Relaxed crystal structures

LaTeF (P4/nmm), relaxed in r2SCAN:
{"group": "P4/nmm", "origin": 2, "cell": {"a": 4.328, "c": 7.594}, "sites": [["La", "2c", 0.25, 0.25, 0.1965], ["Te", "2c", 0.25, 0.25, 0.6487], ["F", "2a", 0.75, 0.25, 0]]}

EuSiF (R-3m), relaxed in r2SCAN:
{"group": "R-3m", "cell": {"a": 3.985, "c": 24.879}, "sites": [["Eu", "6c", 0, 0, 0.0971], ["Si", "6c", 0, 0, 0.3481], ["F", "6c", 0, 0, 0.1976]]}

YTeF (P4/nmm), relaxed in r2SCAN:
{"group": "P4/nmm", "origin": 2, "cell": {"a": 3.892, "c": 9.145}, "sites": [["Y", "2c", 0.25, 0.25, 0.1624], ["Te", "2c", 0.25, 0.25, 0.6824], ["F", "2a", 0.75, 0.25, 0]]}
